Relaxed structures: Fm-3m Al(111) on P4/mmm PdHg(110)

14 cells of Al(111) on 6 of PdHg(110), with [2-31] along [001]; the film is strained by +1.9% and −0.3% in the plane and −0.5% along its normal. The learned potential PET-MAD placed the film on the substrate, for up to three pairs of terminations. DFT then relaxed up to 6 Å on each side of the interface, with the rest of the substrate held and the rest of the film rigid, and the same atoms of each slab alone.

The interface (Al84Hg36Pd36), relaxed in r2SCAN+rVV10:
156
Lattice="7.5815 0 0 0 12.8547 0 0 0 38.4" pbc="T T F"
Hg 1.889 4.283 6.877
Hg 5.68 4.283 6.877
Hg 1.889 8.568 6.877
Hg 5.68 8.568 6.877
Hg 1.889 12.853 6.877
Hg 5.68 12.853 6.877
Pd 3.783 2.143 7.232
Pd 7.574 2.143 7.232
Pd 3.783 6.428 7.232
Pd 7.574 6.428 7.232
Pd 3.783 10.713 7.232
Pd 7.574 10.713 7.232
Pd 3.786 0 9.207
Pd 7.577 0 9.207
Hg 1.891 2.142 9.226
Hg 5.682 2.142 9.226
Pd 3.786 4.285 9.207
Pd 7.577 4.285 9.207
Hg 1.891 6.427 9.226
Hg 5.682 6.427 9.226
Pd 3.786 8.57 9.207
Pd 7.577 8.57 9.207
Hg 1.891 10.711 9.226
Hg 5.682 10.711 9.226
Pd 3.788 2.141 11.345
Pd 7.579 2.141 11.345
Hg 1.893 4.284 11.341
Hg 5.683 4.284 11.341
Pd 3.788 6.426 11.345
Pd 7.579 6.426 11.345
Hg 1.893 8.569 11.341
Hg 5.683 8.569 11.341
Pd 3.788 10.711 11.345
Pd 7.579 10.711 11.345
Hg 1.893 12.853 11.341
Hg 5.683 12.853 11.341
Pd 7.574 4.307 13.447
Pd 3.8 12.848 13.434
Pd 7.56 0.013 13.461
Hg 5.696 2.149 13.495
Hg 1.905 2.154 13.451
Pd 3.818 4.286 13.472
Hg 1.941 6.424 13.512
Hg 5.657 6.427 13.502
Pd 0.024 8.54 13.454
Pd 3.769 8.566 13.463
Hg 1.846 10.705 13.465
Hg 5.71 10.705 13.463
Pd 0.036 2.182 15.547
Pd 0.025 6.405 15.548
Pd 3.739 10.707 15.456
Hg 1.87 0.058 15.581
Pd 3.81 2.126 15.552
Hg 1.947 4.252 15.612
Hg 5.703 8.591 15.569
Pd 7.581 10.725 15.619
Hg 5.7 4.334 15.69
Pd 3.809 6.451 15.737
Hg 1.851 8.559 15.717
Hg 5.671 12.78 15.651
Hg 5.76 2.056 17.61
Hg 1.996 2.132 17.701
Hg 2.048 11.056 17.674
Hg 1.769 6.069 17.754
Hg 5.992 6.828 17.774
Hg 5.159 10.363 17.762
Pd 7.485 4.029 18.139
Pd 0.121 9.162 18.14
Pd 7.143 12.337 18.134
Pd 3.997 0.121 18.165
Pd 4.369 4.594 18.216
Pd 3.09 8.414 18.24
Al 5.993 0.578 20.036
Al 6.707 10.675 20.036
Al 1.216 12.572 20.023
Al 3.35 1.547 20.113
Al 0.633 2.467 20.078
Al 5.605 3.408 20.069
Al 2.832 4.266 20.118
Al 1.764 9.69 20.083
Al 0.205 5.27 20.203
Al 4.971 6.107 20.177
Al 2.336 7.044 20.221
Al 7.155 7.895 20.168
Al 4.519 8.872 20.179
Al 3.863 11.572 20.18
Al 0.663 10.994 22.334
Al 5.546 11.918 22.346
Al 0.112 0.892 22.353
Al 4.997 1.805 22.352
Al 2.289 2.73 22.374
Al 7.174 3.639 22.398
Al 4.48 4.533 22.415
Al 1.776 5.452 22.42
Al 6.624 6.372 22.423
Al 3.925 7.296 22.432
Al 1.215 8.234 22.402
Al 6.102 9.149 22.393
Al 3.366 10.059 22.4
Al 2.812 12.839 22.389
Al 4.434 0.244 24.678
Al 1.726 1.163 24.678
Al 6.6 2.081 24.678
Al 3.892 2.999 24.678
Al 1.185 3.917 24.678
Al 6.059 4.835 24.678
Al 3.351 5.753 24.678
Al 0.643 6.672 24.678
Al 5.517 7.59 24.678
Al 2.809 8.508 24.678
Al 0.102 9.426 24.678
Al 4.975 10.345 24.678
Al 2.268 11.263 24.678
Al 7.142 12.181 24.678
Al 6.059 0.55 26.964
Al 3.351 1.469 26.964
Al 0.643 2.387 26.964
Al 5.517 3.305 26.964
Al 2.809 4.223 26.964
Al 0.102 5.141 26.964
Al 4.975 6.06 26.964
Al 2.268 6.978 26.964
Al 7.142 7.896 26.964
Al 4.434 8.814 26.964
Al 1.726 9.732 26.964
Al 6.6 10.65 26.964
Al 3.892 11.569 26.964
Al 1.185 12.487 26.964
Al 0.096 0.847 29.246
Al 4.969 1.765 29.246
Al 2.262 2.683 29.246
Al 7.135 3.602 29.246
Al 4.428 4.52 29.246
Al 1.72 5.438 29.246
Al 6.594 6.356 29.246
Al 3.886 7.274 29.246
Al 1.179 8.193 29.246
Al 6.052 9.111 29.246
Al 3.345 10.029 29.246
Al 0.637 10.947 29.246
Al 5.511 11.865 29.246
Al 2.803 12.784 29.246
Al 4.424 0.228 31.554
Al 1.716 1.146 31.554
Al 6.59 2.064 31.554
Al 3.883 2.983 31.554
Al 1.175 3.901 31.554
Al 6.049 4.819 31.554
Al 3.341 5.737 31.554
Al 0.633 6.655 31.554
Al 5.507 7.574 31.554
Al 2.8 8.492 31.554
Al 0.092 9.41 31.554
Al 4.966 10.328 31.554
Al 2.258 11.246 31.554
Al 7.132 12.165 31.554

The strained slab of Fm-3m Al(111) alone (Al84), relaxed in r2SCAN+rVV10:
84
Lattice="7.5815 0 0 0 12.8547 0 0 0 25.6" pbc="T T F"
Al 6.097 0.592 7.067
Al 3.39 1.51 7.067
Al 0.682 2.429 7.067
Al 5.556 3.347 7.067
Al 2.848 4.265 7.067
Al 0.14 5.183 7.067
Al 5.014 6.101 7.067
Al 2.307 7.02 7.067
Al 7.18 7.938 7.067
Al 4.473 8.856 7.067
Al 1.765 9.774 7.067
Al 6.639 10.692 7.067
Al 3.931 11.611 7.067
Al 1.224 12.529 7.067
Al 0.14 0.894 9.375
Al 5.014 1.813 9.375
Al 2.307 2.731 9.375
Al 7.18 3.649 9.375
Al 4.473 4.567 9.375
Al 1.765 5.485 9.375
Al 6.639 6.404 9.375
Al 3.931 7.322 9.375
Al 1.224 8.24 9.375
Al 6.097 9.158 9.375
Al 3.39 10.076 9.375
Al 0.682 10.995 9.375
Al 5.556 11.913 9.375
Al 2.848 12.831 9.375
Al 4.46 0.277 11.657
Al 1.752 1.196 11.657
Al 6.626 2.114 11.657
Al 3.918 3.032 11.657
Al 1.21 3.95 11.657
Al 6.084 4.868 11.657
Al 3.377 5.787 11.657
Al 0.669 6.705 11.657
Al 5.543 7.623 11.657
Al 2.835 8.541 11.657
Al 0.127 9.459 11.657
Al 5.001 10.378 11.657
Al 2.294 11.296 11.657
Al 7.167 12.214 11.657
Al 6.084 0.584 13.943
Al 3.377 1.502 13.943
Al 0.669 2.42 13.943
Al 5.543 3.338 13.943
Al 2.835 4.256 13.943
Al 0.127 5.175 13.943
Al 5.001 6.093 13.943
Al 2.294 7.011 13.943
Al 7.167 7.929 13.943
Al 4.46 8.847 13.943
Al 1.752 9.765 13.943
Al 6.626 10.684 13.943
Al 3.918 11.602 13.943
Al 1.21 12.52 13.943
Al 0.121 0.88 16.225
Al 4.995 1.798 16.225
Al 2.288 2.716 16.225
Al 7.161 3.635 16.225
Al 4.454 4.553 16.225
Al 1.746 5.471 16.225
Al 6.62 6.389 16.225
Al 3.912 7.308 16.225
Al 1.204 8.226 16.225
Al 6.078 9.144 16.225
Al 3.371 10.062 16.225
Al 0.663 10.98 16.225
Al 5.537 11.899 16.225
Al 2.829 12.817 16.225
Al 4.45 0.261 18.532
Al 1.742 1.179 18.532
Al 6.616 2.098 18.532
Al 3.908 3.016 18.532
Al 1.201 3.934 18.532
Al 6.075 4.852 18.532
Al 3.367 5.77 18.532
Al 0.659 6.689 18.532
Al 5.533 7.607 18.532
Al 2.825 8.525 18.532
Al 0.118 9.443 18.532
Al 4.992 10.361 18.532
Al 2.284 11.279 18.532
Al 7.158 12.198 18.532
